Relaxed surfaces of NbTl2Se2 (R3m)

Miller indices refer to the conventional cell with roughly a = 3.5 Å, c = 36.8 Å. A slab's termination, or an adsorbate's site, needn't be the most stable one. Unless it was free, the lattice is the bulk crystal's, which may come from another functional.

A (0001) slab (1 Nb, 2 Se and 2 Tl atoms), relaxed in r2SCAN+rVV10 with the first 3 atoms held:
5
Lattice="3.444 0 0 -1.722 2.9826 0 0 0 24.0215" pbc="T T F"
Se 0 0 10.358
Nb 0 1.988 12.018
Se 0 0 13.676
Tl 0 0 7.432
Tl 0 0 16.599
